Relaxed structures from a DFT study of the reaction O-H* + HfCl4 → O-HfCl3* + HCl (first ligand exchange) on hydroxylated hexagonal La2O3(0001), with 10.0 OH per nm²

They can include metastable forms and reference structures, such as a clean host or a free molecule. Learned potentials proposed many of the starting structures, and made any amorphous part.

A slab (Cl4H12HfLa36O60), relaxed in r2SCAN+rVV10 with the first 45 atoms held:
113
Lattice="11.7859 0 0 -5.893 10.2069 0 0 0 30" pbc="T T F"
O 1.963 1.134 6
O 5.891 1.134 6
O 9.82 1.134 6
O -0.001 4.536 6
O 3.927 4.536 6
O 7.856 4.536 6
O -1.966 7.938 6
O 1.963 7.938 6
O 5.891 7.938 6
La -0.001 2.267 6.603
La 3.928 2.267 6.603
La 7.856 2.267 6.603
La -1.965 5.67 6.603
La 1.963 5.67 6.603
La 5.892 5.67 6.603
La -3.93 9.072 6.603
La -0.001 9.072 6.603
La 3.928 9.072 6.603
O 3.926 0 8.106
O 7.855 0 8.106
O 11.784 0 8.106
O 1.962 3.402 8.106
O 5.891 3.402 8.106
O 9.82 3.402 8.106
O -0.002 6.805 8.106
O 3.926 6.805 8.106
O 7.855 6.805 8.106
La 1.96 1.131 9.585
La 5.888 1.131 9.585
La 9.817 1.131 9.585
La -0.005 4.533 9.585
La 3.924 4.533 9.585
La 7.853 4.533 9.585
La -1.969 7.936 9.585
La 1.96 7.936 9.585
La 5.888 7.936 9.585
O -0.004 2.265 10.241
O 3.924 2.265 10.241
O 7.853 2.265 10.241
O -1.968 5.668 10.241
O 1.96 5.668 10.241
O 5.889 5.668 10.241
O -3.933 9.07 10.241
O -0.004 9.07 10.241
O 3.924 9.07 10.241
O 5.888 7.928 11.941
O 5.871 1.045 12.012
O 1.903 1.172 12.035
O 9.872 1.196 12.028
O 3.97 4.562 12.094
O 7.771 4.57 12.073
O 1.944 7.9 12.139
O -1.902 7.876 12.152
O 0.013 4.562 12.344
La 3.909 2.225 12.692
La 7.84 2.225 12.699
La 5.879 5.78 12.732
La -3.974 9.087 12.704
La 0.018 9.072 12.676
La 4.001 9.131 12.72
La -0.013 2.221 12.793
La -2.073 5.618 12.76
La 2.072 5.647 12.801
O 5.831 2.726 14.226
O 6.048 9.858 14.164
O 9.168 3.31 14.346
O -4.036 7.14 14.28
O 4.055 7.332 14.269
O 3.62 0.094 14.425
O 8.128 0.243 14.392
O 2.525 3.198 14.398
H 5.864 3.605 14.678
O 0.056 8.606 15.037
O -1.641 5.892 15.147
O 5.824 5.191 15.201
O 1.788 5.807 15.215
O -0.122 2.323 15.286
La 1.916 1.296 15.724
La 5.89 7.825 15.714
La -2.136 8.066 15.731
La 5.891 0.728 15.812
La 8.043 4.732 15.843
La 2.218 8.039 15.836
La 9.556 1.437 15.931
La 0.002 4.533 16.008
La 3.731 4.535 16.034
O 7.375 2.508 16.641
O 4.44 9.49 16.691
O 4.123 2.126 16.809
O -4.105 9.35 16.804
O 3.858 6.686 17.15
O -1.889 3.629 17.307
O 1.803 10.012 17.279
O 1.76 3.529 17.392
O -3.63 6.655 17.386
O -0.999 9.36 17.54
H 7.336 2.552 17.604
O 0.266 7.134 17.643
H 4.204 9.312 17.609
H -0.211 8.05 17.721
H 4.086 2.103 17.772
H -4.08 9.205 17.758
H 4.162 6.782 18.061
H 1.379 9.925 18.139
H -2.07 3.761 18.247
H 1.814 3.373 18.339
H -1.549 9.475 18.324
H 0.373 6.837 18.554
Cl 6.111 4.622 18.661
Hf 7.687 6.518 19.177
Cl 5.696 7.903 19.436
Cl -2.823 8.402 20.034
Cl -2.637 4.937 20.251

A slab (Cl4H12HfLa36O60), relaxed in r2SCAN+rVV10 with the first 45 atoms held:
113
Lattice="11.7859 0 0 -5.893 10.2069 0 0 0 30" pbc="T T F"
O 1.963 1.134 6
O 5.891 1.134 6
O 9.82 1.134 6
O -0.001 4.536 6
O 3.927 4.536 6
O 7.856 4.536 6
O -1.966 7.938 6
O 1.963 7.938 6
O 5.891 7.938 6
La -0.001 2.267 6.603
La 3.928 2.267 6.603
La 7.856 2.267 6.603
La -1.965 5.67 6.603
La 1.963 5.67 6.603
La 5.892 5.67 6.603
La -3.93 9.072 6.603
La -0.001 9.072 6.603
La 3.928 9.072 6.603
O 3.926 0 8.106
O 7.855 0 8.106
O 11.784 0 8.106
O 1.962 3.402 8.106
O 5.891 3.402 8.106
O 9.82 3.402 8.106
O -0.002 6.805 8.106
O 3.926 6.805 8.106
O 7.855 6.805 8.106
La 1.96 1.131 9.585
La 5.888 1.131 9.585
La 9.817 1.131 9.585
La -0.005 4.533 9.585
La 3.924 4.533 9.585
La 7.853 4.533 9.585
La -1.969 7.936 9.585
La 1.96 7.936 9.585
La 5.888 7.936 9.585
O -0.004 2.265 10.241
O 3.924 2.265 10.241
O 7.853 2.265 10.241
O -1.968 5.668 10.241
O 1.96 5.668 10.241
O 5.889 5.668 10.241
O -3.933 9.07 10.241
O -0.004 9.07 10.241
O 3.924 9.07 10.241
O 5.883 7.933 11.937
O 5.882 1.041 12.01
O 1.911 1.183 12.019
O 9.864 1.188 12.021
O 3.978 4.559 12.098
O 7.773 4.556 12.089
O 1.935 7.904 12.15
O -1.91 7.887 12.163
O 0.011 4.558 12.311
La 3.915 2.218 12.686
La 7.853 2.215 12.709
La -2.059 5.613 12.734
La 5.883 5.787 12.731
La -4 9.112 12.696
La 0.01 9.073 12.681
La 4.01 9.134 12.729
La -0.017 2.201 12.823
La 2.061 5.64 12.769
O 5.999 9.974 14.072
O -4.074 7.151 14.249
O 5.842 2.683 14.252
O 9.247 3.274 14.32
O 4.068 7.288 14.271
O 3.62 0.126 14.434
O 2.495 3.213 14.356
O 8.166 0.229 14.476
H 5.878 3.561 14.705
O -1.637 5.929 15.108
O 0.055 8.652 15.06
O 5.843 5.156 15.211
O 1.771 5.854 15.179
O -0.086 2.356 15.374
La -2.196 8.1 15.675
La 1.951 1.353 15.77
La 8.085 4.731 15.801
La 5.895 7.76 15.755
La 2.229 8.059 15.812
La 5.891 0.731 15.873
La 3.704 4.572 15.933
La 9.634 1.458 15.961
La 0.005 4.601 16.038
O 7.442 2.504 16.678
O 4.345 9.416 16.671
O 4.148 2.21 16.791
O -4.232 9.405 16.77
O 3.975 6.62 17.163
O 7.892 6.706 17.191
O -1.908 3.855 17.309
O 1.796 3.613 17.381
O -1.218 9.319 17.499
O 1.645 9.879 17.487
H 7.343 2.503 17.643
O 0.303 7.097 17.612
H -0.217 7.965 17.642
H 4.267 9.284 17.628
H -4.033 9.119 17.667
H 4.219 2.173 17.753
H -3.81 6.708 18.148
H 3.904 6.892 18.088
H 9.718 3.56 18.212
H 1.914 3.466 18.323
H -1.344 9.574 18.418
H 0.523 6.964 18.545
Cl 9.613 1.467 19.304
Hf 1.82 10.101 19.309
Cl 6.182 1.81 19.553
Cl 3.502 8.373 19.787
Cl 0.19 8.706 20.438

A slab (Cl4H12HfLa36O60), relaxed in r2SCAN+rVV10 with the first 45 atoms held:
113
Lattice="11.7859 0 0 -5.893 10.2069 0 0 0 30" pbc="T T F"
O 1.963 1.134 6
O 5.892 1.134 6
O 9.82 1.134 6
O -0.001 4.536 6
O 3.927 4.536 6
O 7.856 4.536 6
O -1.966 7.938 6
O 1.963 7.938 6
O 5.892 7.938 6
La -0.001 2.267 6.603
La 3.928 2.267 6.603
La 7.856 2.267 6.603
La -1.965 5.67 6.603
La 1.963 5.67 6.603
La 5.892 5.67 6.603
La -3.93 9.072 6.603
La -0.001 9.072 6.603
La 3.928 9.072 6.603
O 3.926 0 8.106
O 7.855 0 8.106
O 11.784 0 8.106
O 1.962 3.402 8.106
O 5.891 3.402 8.106
O 9.82 3.402 8.106
O -0.002 6.805 8.106
O 3.926 6.805 8.106
O 7.855 6.805 8.106
La 1.96 1.131 9.585
La 5.888 1.131 9.585
La 9.817 1.131 9.585
La -0.005 4.533 9.585
La 3.924 4.533 9.585
La 7.853 4.533 9.585
La -1.969 7.936 9.585
La 1.96 7.936 9.585
La 5.888 7.936 9.585
O -0.004 2.265 10.241
O 3.924 2.265 10.241
O 7.853 2.265 10.241
O -1.968 5.668 10.241
O 1.96 5.668 10.241
O 5.889 5.668 10.241
O -3.933 9.07 10.241
O -0.004 9.07 10.241
O 3.924 9.07 10.241
O 1.941 1.145 11.947
O 5.888 1.071 12.011
O 9.859 1.133 11.975
O 5.879 7.966 11.987
O -1.927 7.912 12.078
O 1.931 7.935 12.121
O 3.942 4.549 12.216
O 7.822 4.54 12.216
O -0.017 4.58 12.163
La 3.876 2.191 12.685
La 7.907 2.179 12.7
La -2.02 5.684 12.698
La 1.988 5.669 12.706
La -3.96 9.098 12.747
La -0.023 9.098 12.68
La 0.009 2.206 12.751
La 5.885 5.801 12.761
La 3.967 9.114 12.763
O 0.209 0.116 14.162
O 5.895 2.776 14.151
O 3.682 0.159 14.276
O 1.983 3.035 14.34
O -4.091 7.121 14.282
O 4.059 7.233 14.304
O 8.124 0.202 14.37
O 9.663 2.995 14.401
H 5.864 3.615 14.673
O -1.648 5.797 15.05
O -0.002 8.606 15.02
O 1.672 5.79 15.053
O 5.831 5.151 15.23
La 5.833 0.746 15.727
La 1.969 1.092 15.742
La 3.627 4.589 15.743
La 8.101 4.626 15.66
La 5.907 7.562 15.881
La 2.071 7.931 15.91
La 9.501 1.286 16.036
La -0.03 4.506 16.052
La -1.971 7.876 16.076
O 4.05 2.295 16.468
O 7.322 2.497 16.62
O -0.042 2.006 16.739
O 4.341 9.271 16.668
O -4.141 9.114 16.753
O 7.885 6.409 17.227
O 3.875 6.533 17.166
O 0.005 6.72 17.238
O -2.119 3.798 17.3
O 1.731 9.974 17.278
H 4.155 2.339 17.432
O -1.3 9.786 17.421
O 1.956 4.091 17.485
H 7.365 2.537 17.583
H 4.065 9.134 17.582
H 0.003 2.084 17.704
H -4.114 9.195 17.714
H 3.749 6.391 18.115
H 1.223 9.93 18.095
H -1.789 10.204 18.139
H -1.95 3.82 18.248
H 7.919 6.204 18.166
H 0.137 6.726 18.193
Cl 2.262 1.261 19.138
Cl 4.651 3.696 19.29
Hf 2.192 3.77 19.278
Cl -0.138 3.506 19.936
Cl 2.252 6.024 20.139

A slab (Cl3H11HfLa36O60), relaxed in r2SCAN+rVV10 with the first 45 atoms held:
111
Lattice="11.7859 0 0 -5.893 10.2069 0 0 0 30" pbc="T T F"
O 1.963 1.134 6
O 5.891 1.134 6
O 9.82 1.134 6
O -0.001 4.536 6
O 3.927 4.536 6
O 7.856 4.536 6
O -1.966 7.938 6
O 1.963 7.938 6
O 5.891 7.938 6
La -0.001 2.267 6.603
La 3.928 2.267 6.603
La 7.856 2.267 6.603
La -1.965 5.67 6.603
La 1.963 5.67 6.603
La 5.892 5.67 6.603
La -3.93 9.072 6.603
La -0.001 9.072 6.603
La 3.928 9.072 6.603
O 3.926 0 8.106
O 7.855 0 8.106
O 11.784 0 8.106
O 1.962 3.402 8.106
O 5.891 3.402 8.106
O 9.82 3.402 8.106
O -0.002 6.805 8.106
O 3.926 6.805 8.106
O 7.855 6.805 8.106
La 1.96 1.131 9.585
La 5.888 1.131 9.585
La 9.817 1.131 9.585
La -0.005 4.533 9.585
La 3.924 4.533 9.585
La 7.853 4.533 9.585
La -1.969 7.936 9.585
La 1.96 7.936 9.585
La 5.888 7.936 9.585
O -0.004 2.265 10.241
O 3.924 2.265 10.241
O 7.853 2.265 10.241
O -1.968 5.668 10.241
O 1.96 5.668 10.241
O 5.889 5.668 10.241
O -3.933 9.07 10.241
O -0.004 9.07 10.241
O 3.924 9.07 10.241
O 5.882 7.907 11.933
O 5.903 1.058 12.03
O 1.891 1.175 12.009
O 9.878 1.169 12.042
O 4.003 4.556 12.126
O 7.815 4.563 12.098
O -1.917 7.921 12.142
O 1.904 7.912 12.105
O -0.033 4.54 12.333
La 3.902 2.203 12.689
La 7.887 2.228 12.728
La 2.031 5.649 12.69
La 5.912 5.768 12.718
La -4.013 9.119 12.701
La 0.009 9.091 12.689
La 3.968 9.092 12.733
La -2.064 5.663 12.771
La 0.003 2.198 12.854
O 5.826 9.78 14.117
O 5.86 2.807 14.21
O 2.408 3.221 14.274
O 4.035 7.156 14.301
O -4.007 7.282 14.257
O 8.167 0.207 14.448
O 9.346 3.25 14.387
O 3.581 0.235 14.452
H 5.969 3.65 14.713
O 1.633 5.93 14.977
O -0.039 8.719 15.084
O 5.991 5.251 15.243
O -1.695 5.955 15.177
O 0.027 2.163 15.423
La 3.728 4.724 15.593
La 5.909 7.85 15.655
La -2.209 8.159 15.766
La 5.885 0.835 15.893
La 9.711 1.327 15.913
La 0.007 4.51 15.854
La 2.046 8.03 15.888
La 2.169 1.464 15.973
La 8.155 4.712 15.959
O 7.53 2.466 16.721
O 4.3 2.582 16.706
O -4.406 9.496 16.73
O 4.197 9.204 16.836
O 1.943 4.031 17.24
O -3.853 6.775 17.235
O -1.793 3.614 17.335
O 3.506 6.355 17.398
O -1.688 9.934 17.373
O 1.494 9.932 17.417
O 0.621 6.463 17.57
H -4.089 9.296 17.617
H 7.619 2.32 17.671
H 4.244 2.781 17.656
H 3.906 9.223 17.757
H 3.915 6.932 18.056
H -3.92 6.83 18.193
H 0.119 6.964 18.223
H -1.528 3.7 18.26
H 1.477 9.638 18.336
H -1.476 10.032 18.306
Hf 2.054 5.296 18.699
Cl 3.962 4.14 19.707
Cl 2.398 7.546 19.875
Cl 0.234 4.444 20.04
